Relaxed point defects in Al4CO4 (Cc)

Each is one defect in a periodic cell, named by the atoms that it adds and removes. Nearby atoms may have rearranged, and its site needn't be the most stable one. Unless it was free, the lattice is the bulk crystal's, which may come from another functional.

Al in place of one O atom (Al33C8O31, charge -2, atomic moments summing to 0.4 μB), loosely relaxed in r2SCAN:
72
Lattice="2.9181 5.4306 -7.5447 2.9181 -5.4306 -7.5447 -10.395 0 0.0073" pbc="T T T"
Al 1.106 -0.849 -13.562
O 0.376 0.73 -13.045
O -2.085 -0.798 -12.892
Al -1.414 0.879 -12.774
O 1.047 -1.89 -12.062
Al 1.46 1.792 -12.068
Al -3.657 -0.997 -11.928
Al -5.322 0.787 -11.741
O 3.495 -1.727 -10.998
O -1.452 1.364 -11.02
Al 1.896 -1.011 -10.661
Al -3.221 1.656 -10.604
C 1.53 0.834 -10.4
C -3.613 -1.988 -10.27
Al -5.487 -1.801 -9.84
Al -0.297 0.857 -9.77
Al -5.492 3.576 -9.798
O -6.133 -3.459 -9.281
O -0.96 -0.752 -9.277
Al 2.474 -3.53 -9.15
O 1.628 -1.916 -9.164
O -6.191 2.028 -9.183
O 1.703 3.493 -9.144
Al -2.733 -0.912 -8.996
O -3.349 0.793 -8.979
Al 2.438 1.824 -9.038
O -0.354 -3.553 -8.29
O -5.481 -0.816 -8.263
Al -5.017 0.956 -8.275
O -0.284 1.892 -8.265
Al 0.133 3.67 -8.252
O -5.522 4.607 -8.26
Al -5.075 -4.469 -8.248
Al 0.102 -1.784 -8.236
O 2.178 -3.906 -7.433
O 2.242 1.353 -7.294
O -2.995 4.089 -7.274
O -2.95 -1.366 -7.238
Al 0.549 -4.432 -6.852
Al -4.687 -1.741 -6.859
Al 0.525 0.991 -6.855
Al -4.727 3.698 -6.842
C -5.194 -3.538 -6.582
C 0.049 -0.81 -6.584
C -5.127 1.868 -6.59
C 0.024 4.615 -6.6
Al -7.083 -3.494 -6.046
Al -1.768 -0.863 -5.988
Al -6.948 1.772 -6.005
O -7.595 -1.714 -5.678
O -0.022 -3.373 -5.533
O -2.419 0.77 -5.537
O -7.608 3.326 -5.475
O -4.898 -0.781 -5.363
O 0.241 1.993 -5.43
Al 1.028 -1.859 -5.298
Al -4.189 0.887 -5.271
Al 1.042 3.694 -5.235
Al -6.484 -0.973 -4.5
O -6.929 0.795 -4.451
Al -1.303 1.792 -4.531
O -1.863 -1.853 -4.441
O 0.769 -1.42 -3.523
O -4.401 1.278 -3.506
Al -0.94 -0.983 -3.095
Al -6.111 1.667 -3.048
C -1.386 0.836 -2.871
C -6.573 -1.901 -2.822
Al -3.205 0.856 -2.244
O -3.882 -0.764 -1.742
O -6.402 0.724 -1.561
Al -5.662 -0.922 -1.48

Al in place of one C atom (Al33C7O32, charge -1), loosely relaxed in r2SCAN:
72
Lattice="2.9181 5.4306 -7.5447 2.9181 -5.4306 -7.5447 -10.395 0 0.0073" pbc="T T T"
Al 1.175 -0.811 -13.396
O -2.054 -0.82 -13.005
O 0.493 0.825 -13.047
Al -1.296 0.825 -12.866
Al -3.59 -1.084 -12.144
O -4.175 0.626 -12.144
Al 1.562 1.809 -12.007
O 1.137 -1.886 -11.942
O -1.53 0.945 -11.096
O 3.695 -1.391 -11.035
Al -3.264 1.308 -10.726
Al 1.993 -0.979 -10.57
C -3.669 -1.957 -10.443
C 1.463 0.819 -10.373
Al -5.48 -1.866 -9.807
Al -0.361 0.81 -9.769
Al -5.627 3.569 -9.752
O -6.172 -3.457 -9.29
O -6.289 1.913 -9.266
O -0.949 -0.822 -9.229
O 1.747 -1.917 -9.076
O -3.493 0.556 -9.13
O 1.657 3.495 -9.12
Al 2.457 -3.594 -9.018
Al -2.719 -1.06 -9.049
Al 2.362 1.812 -9.046
O -5.523 -0.855 -8.297
Al -5.062 0.954 -8.328
O -0.328 1.892 -8.25
Al -5.118 -4.454 -8.233
O -0.292 -3.483 -8.231
Al 0.177 -1.734 -8.186
Al 0.122 3.686 -8.198
O -5.652 4.679 -8.231
O 2.221 -4.053 -7.279
O -2.939 -1.432 -7.281
O 2.187 1.371 -7.301
O -2.952 4.269 -7.078
Al -4.669 3.722 -6.983
Al -4.682 -1.746 -6.903
Al 0.508 -4.43 -6.838
Al 0.485 1.001 -6.839
C -5.13 1.926 -6.679
C -5.175 -3.536 -6.563
C 0.021 -0.793 -6.54
C 0.042 4.627 -6.521
Al -6.962 1.888 -6.127
Al -6.995 -3.587 -5.971
Al -1.814 -0.862 -6.004
O -7.705 -1.938 -5.639
O -4.961 -0.657 -5.555
O -7.669 3.442 -5.598
O -2.438 0.781 -5.53
O 0.211 -3.458 -5.362
O 0.233 1.977 -5.373
Al -4.216 0.96 -5.325
Al 0.95 -1.802 -5.232
Al 0.991 3.623 -5.244
Al -6.571 -0.842 -4.727
O -7.011 0.912 -4.617
O -1.862 -1.862 -4.462
Al -1.322 1.776 -4.496
O 0.637 -1.44 -3.491
O -4.414 1.342 -3.537
Al -1.031 -0.966 -3.062
Al -6.171 1.633 -3.123
Al -6.262 -1.938 -2.767
C -1.376 0.877 -2.833
Al -3.183 0.996 -2.261
O -3.738 -0.534 -1.574
O -6.383 0.953 -1.451
Al -5.477 -0.579 -1.168

O in place of one C atom (Al88C21O89, charge +2), relaxed in r2SCAN:
198
Lattice="8.1156 8.1459 -7.5483 -5.1975 13.5764 0.0036 12.6743 -2.7153 7.5337" pbc="T T T"
O 7.405 9.579 -7.257
Al 5.702 14.582 -6.847
C 5.265 12.758 -6.587
C 5.244 18.207 -6.582
Al 8.614 9.978 -6.019
Al 3.414 18.155 -6.001
O 2.761 14.341 -5.507
O 2.749 19.775 -5.497
O 5.438 15.537 -5.359
Al 6.163 6.325 -5.261
O 10.625 7.418 -5.35
O 5.441 10.087 -5.348
O 7.963 11.553 -5.334
Al 6.148 11.744 -5.259
Al 6.168 17.204 -5.256
Al 9.048 12.68 -4.556
Al 9.055 7.186 -4.484
Al 3.854 9.896 -4.484
O 3.457 11.691 -4.475
O 8.58 14.379 -4.458
Al 3.861 15.357 -4.483
O 3.415 17.138 -4.467
O 8.592 9.007 -4.445
O 5.955 6.747 -3.498
O 11.138 9.584 -3.489
O 6.018 12.221 -3.49
O 0.764 14.9 -3.503
O 11.146 14.871 -3.497
O 5.96 17.635 -3.496
Al 4.235 7.145 -3.081
Al 14.64 7.162 -3.086
Al 9.433 9.819 -3.095
Al 4.244 12.601 -3.077
Al -0.949 15.305 -3.068
Al 9.453 15.335 -3.101
Al 4.246 18.044 -3.073
C 3.783 3.541 -2.81
C 8.981 6.292 -2.802
C 3.789 8.963 -2.818
C 14.179 8.976 -2.827
O 8.957 11.674 -2.804
C 3.79 14.408 -2.82
C 8.98 17.121 -2.812
Al 1.956 3.587 -2.222
Al 7.144 6.297 -2.23
Al 1.957 9.013 -2.231
Al 12.361 9.036 -2.233
Al 7.052 11.719 -2.184
Al 1.957 14.442 -2.236
Al 12.353 14.427 -2.239
Al 7.146 17.17 -2.235
O 6.533 10.096 -1.766
O 11.63 12.76 -1.799
O 6.489 15.538 -1.753
O 6.494 4.684 -1.728
O 1.299 7.402 -1.714
O 11.678 7.431 -1.747
O 1.31 12.82 -1.732
O 9.123 14.25 -1.704
O 11.685 18.257 -1.737
O 3.973 6.202 -1.583
O 14.361 6.204 -1.605
O 9.169 9.012 -1.574
O 4.03 11.63 -1.587
O 14.368 11.625 -1.606
O -1.212 14.351 -1.579
O 3.98 17.079 -1.594
Al 4.716 4.541 -1.486
Al -0.482 7.259 -1.485
Al 9.911 7.281 -1.471
Al 4.707 9.94 -1.483
Al 15.116 9.965 -1.496
Al -0.472 12.683 -1.477
Al 4.706 15.415 -1.493
Al 9.911 18.126 -1.486
Al 9.919 12.709 -1.419
Al 7.604 3.675 -0.713
O 1.949 4.61 -0.678
O 12.341 4.618 -0.717
Al 2.402 6.389 -0.705
Al 12.79 6.401 -0.726
O 7.157 7.33 -0.704
O 17.544 7.331 -0.712
Al 7.584 9.084 -0.669
Al 18 9.107 -0.726
O 1.988 10.038 -0.702
O 12.337 10.044 -0.708
Al 2.425 11.821 -0.711
Al 12.805 11.804 -0.728
O 7.263 12.715 -0.748
O -3.247 12.769 -0.689
Al -2.79 14.538 -0.711
Al 7.589 14.555 -0.734
O 1.967 15.472 -0.712
O 12.319 15.451 -0.719
Al 12.784 17.24 -0.721
O 4.498 4.129 0.287
O 14.89 4.119 0.264
O -0.694 6.83 0.281
O 9.691 6.875 0.278
O 4.518 9.525 0.277
O 14.901 9.554 0.269
O 9.703 12.205 0.257
O -0.698 12.279 0.289
O 4.512 14.975 0.264
O 14.889 14.985 0.275
Al 2.797 3.708 0.696
Al 13.174 3.717 0.681
Al 7.987 6.424 0.705
Al 18.36 6.422 0.682
Al 2.793 9.13 0.704
Al 13.185 9.141 0.692
Al 7.991 11.825 0.746
Al -2.413 11.874 0.709
Al 2.793 14.573 0.691
Al 13.176 14.572 0.685
C 17.913 4.606 0.942
C 12.718 7.331 0.943
C 12.715 12.754 0.924
C 7.537 15.463 0.935
C 2.319 1.904 0.964
C 7.538 4.612 0.954
C 2.322 7.31 0.981
C 7.512 10.03 0.973
C 2.336 12.758 0.954
Al 10.898 1.857 1.528
Al 5.713 4.567 1.54
Al 16.083 4.569 1.531
Al 0.485 7.303 1.535
Al 10.898 7.299 1.548
Al 16.099 10.012 1.528
Al 0.507 12.721 1.543
Al 5.683 9.993 1.566
Al 10.906 12.703 1.552
O 5.036 0.763 2.048
O 10.244 3.471 2.03
O 5.044 6.181 2.046
O 15.421 6.187 2.03
O 10.228 8.913 2.046
O 5.037 11.618 2.04
O 10.23 14.315 2.025
O -0.165 8.902 2.057
O 7.729 1.95 2.175
O 2.521 4.631 2.247
O 12.911 4.661 2.171
O 7.718 7.379 2.19
O 2.526 10.093 2.184
O 12.916 10.102 2.173
O 7.718 12.816 2.18
O 12.905 15.521 2.173
Al 3.272 0.923 2.281
Al 8.467 3.612 2.281
Al 3.283 6.33 2.291
Al 13.642 6.328 2.274
Al 8.455 9.038 2.307
Al 3.256 11.764 2.29
Al 13.655 11.763 2.267
Al 8.456 14.482 2.288
O 10.904 0.832 3.052
Al 6.16 1.768 3.056
O 5.695 3.541 3.061
O 16.08 3.536 3.053
Al 11.34 4.484 3.058
O 10.889 6.262 3.064
Al 6.148 7.188 3.073
O 5.686 8.963 3.079
Al 0.949 9.917 3.065
Al 11.349 9.905 3.067
O 0.5 11.69 3.066
O 10.894 11.684 3.064
Al 6.136 12.628 3.07
Al 11.333 15.335 3.056
O 13.441 1.326 4.042
O 8.247 4.033 4.043
O 13.439 6.748 4.039
O 3.042 12.184 4.049
O 8.234 9.465 4.059
Al 11.722 1.732 4.46
Al 6.534 4.435 4.458
Al 11.723 7.159 4.466
Al 6.518 9.87 4.478
C 11.268 3.545 4.723
C 6.061 6.242 4.737
C 11.263 8.973 4.734
C 6.062 11.685 4.732
Al 9.44 3.586 5.31
Al 9.435 9.014 5.323
Al 4.232 11.727 5.316
O 13.968 -0.741 5.817
O 8.775 1.971 5.815
O 8.77 7.398 5.816
O 11.459 0.774 5.946
Al 12.19 -0.888 6.047
O 11.458 6.206 5.956
O 6.243 8.904 5.954
Al 6.995 7.248 6.061
O 9.436 4.615 6.838
Al 9.884 6.398 6.835

C in place of one O atom (Al88C23O87, charge -2), relaxed in r2SCAN:
198
Lattice="8.1156 8.1459 -7.5483 -5.1975 13.5764 0.0036 12.6743 -2.7153 7.5337" pbc="T T T"
O 7.392 9.622 -7.361
Al 5.706 14.546 -6.867
C 5.24 12.741 -6.608
C 5.252 18.142 -6.614
Al 8.573 9.966 -5.986
Al 3.429 18.079 -6.011
O 7.965 11.733 -5.607
O 2.754 14.31 -5.512
O 2.761 19.628 -5.492
O 5.363 10.13 -5.429
O 5.451 15.49 -5.372
Al 6.228 6.37 -5.26
O 10.673 7.29 -5.347
Al 6.21 11.738 -5.289
Al 6.176 17.162 -5.277
Al 11.215 9.022 -5.221
Al 8.999 7.211 -4.477
Al 3.852 9.902 -4.504
O 3.376 11.677 -4.483
Al 9.066 12.596 -4.498
O 8.63 14.404 -4.484
Al 3.879 15.292 -4.487
O 3.434 17.054 -4.483
C 8.312 8.942 -4.449
O 5.918 6.667 -3.49
O 11.173 9.534 -3.475
O 5.947 12.144 -3.518
O 0.764 14.885 -3.505
O 11.168 14.895 -3.513
O 5.964 17.566 -3.515
Al 4.237 7.143 -3.093
Al 14.625 7.153 -3.092
Al 9.333 9.825 -3.136
Al 4.239 12.551 -3.092
Al -0.954 15.296 -3.084
Al 9.448 15.29 -3.087
Al 4.248 17.978 -3.077
C 3.791 3.538 -2.841
C 9.004 6.186 -2.794
C 3.783 8.963 -2.83
C 14.172 8.964 -2.829
C 8.998 11.712 -2.808
C 3.784 14.363 -2.819
C 8.985 17.106 -2.828
Al 7.177 6.3 -2.262
Al 7.171 11.708 -2.265
Al 12.362 14.437 -2.252
Al 1.955 9.001 -2.242
Al 12.329 9.024 -2.247
Al 1.953 14.426 -2.239
Al 7.154 17.139 -2.247
O 11.692 18.241 -1.754
O 6.491 4.674 -1.736
O 1.289 7.385 -1.748
O 11.696 7.395 -1.744
O 6.475 10.14 -1.681
O 1.282 12.813 -1.745
O 11.704 12.834 -1.731
O 6.492 15.522 -1.74
O 3.958 6.195 -1.603
O 14.369 6.189 -1.606
O 3.95 11.615 -1.595
O 14.375 11.626 -1.605
O -1.228 14.321 -1.618
O 9.197 14.371 -1.574
O 3.98 17.007 -1.593
Al 4.717 4.539 -1.508
Al -0.485 7.237 -1.503
Al 9.906 7.258 -1.517
O 9.242 8.94 -1.504
Al 4.713 9.961 -1.495
Al 15.108 9.956 -1.511
Al -0.497 12.664 -1.497
Al 9.92 12.689 -1.498
Al 4.714 15.357 -1.493
Al 9.914 18.106 -1.503
Al 7.602 3.67 -0.733
O 1.944 4.605 -0.734
O 12.349 4.598 -0.728
Al 2.393 6.374 -0.722
Al 12.789 6.385 -0.735
O 7.152 7.329 -0.722
O 17.53 7.309 -0.743
Al 7.628 9.108 -0.738
Al 17.993 9.077 -0.736
O 1.937 10.028 -0.714
O 12.364 10.042 -0.706
Al 2.378 11.81 -0.712
Al 12.802 11.816 -0.719
O -3.239 12.727 -0.722
O 7.146 12.757 -0.717
Al -2.806 14.523 -0.724
Al 7.607 14.522 -0.723
O 1.944 15.46 -0.719
O 12.364 15.465 -0.731
Al 12.807 17.246 -0.724
O 14.91 14.921 0.237
O 4.491 4.128 0.252
O 14.895 4.109 0.256
O -0.696 6.823 0.259
O 9.705 6.807 0.264
O 4.485 9.537 0.269
O 14.896 9.536 0.254
O -0.705 12.225 0.251
O 9.701 12.268 0.271
O 4.484 14.948 0.272
Al 2.77 3.687 0.676
Al 13.179 3.704 0.672
Al 7.985 6.418 0.66
Al 18.422 6.421 0.684
Al 2.773 9.129 0.684
Al 13.182 9.134 0.678
Al -2.427 11.829 0.704
Al 7.981 11.851 0.669
Al 2.756 14.56 0.688
Al 13.188 14.574 0.68
C 2.319 1.89 0.902
C 7.516 4.604 0.941
C 17.928 4.609 0.931
C 2.324 7.316 0.942
C 12.721 7.32 0.938
C 7.518 10.042 0.949
C 12.726 12.759 0.947
C 7.518 15.47 0.941
C 2.281 12.752 0.955
Al 10.883 1.845 1.515
Al 5.682 4.566 1.516
Al 16.103 4.564 1.516
Al 0.499 7.264 1.535
Al 10.888 7.28 1.514
Al 5.689 9.998 1.522
Al 16.095 9.978 1.519
Al 0.435 12.724 1.547
Al 10.896 12.715 1.53
O 10.21 3.454 2.02
O 5.031 6.186 2.021
O 15.414 6.167 2.023
O -0.16 8.883 2.031
O 10.229 8.896 2.02
O 5.01 11.616 2.01
O 10.235 14.333 2.024
O 4.951 0.741 2.053
O 12.912 15.548 2.142
O 7.667 1.941 2.163
O 2.532 4.659 2.165
O 12.897 4.659 2.155
O 7.714 7.373 2.155
O 2.505 10.088 2.17
O 12.915 10.09 2.166
O 7.71 12.816 2.156
Al 8.428 3.594 2.267
Al 3.251 6.313 2.271
Al 13.644 6.317 2.263
Al 8.45 9.037 2.261
Al 3.232 11.756 2.27
Al 13.655 11.754 2.268
Al 8.458 14.474 2.264
O 10.883 0.818 3.034
Al 6.071 1.749 3.042
O 5.679 3.545 3.049
O 16.062 3.539 3.039
Al 11.321 4.47 3.03
O 10.881 6.248 3.041
Al 6.142 7.186 3.036
O 5.686 8.962 3.049
Al 11.337 9.9 3.039
O 10.889 11.679 3.049
Al 6.132 12.613 3.025
Al 11.357 15.349 3.034
Al 0.932 9.9 3.054
O 0.486 11.675 3.065
O 13.438 1.318 4.019
O 8.232 4.019 4.029
O 13.432 6.732 4.026
O 8.238 9.447 4.028
O 3.029 12.167 4.035
Al 11.719 1.724 4.426
Al 6.515 4.427 4.449
Al 11.716 7.141 4.44
Al 6.523 9.863 4.445
C 11.257 3.534 4.695
C 6.073 6.246 4.701
C 11.26 8.953 4.699
C 6.056 11.676 4.686
Al 14.636 0.85 5.287
Al 9.429 3.559 5.29
Al 9.433 8.993 5.294
Al 4.233 11.718 5.298
O 13.971 -0.774 5.736
O 8.77 1.949 5.789
O 8.775 7.371 5.783
O 11.433 0.77 5.892
O 11.452 6.182 5.921
O 6.263 8.903 5.933
Al 12.192 -0.885 5.997
Al 6.998 7.235 6.037
O 9.432 4.586 6.811
Al 9.88 6.363 6.806
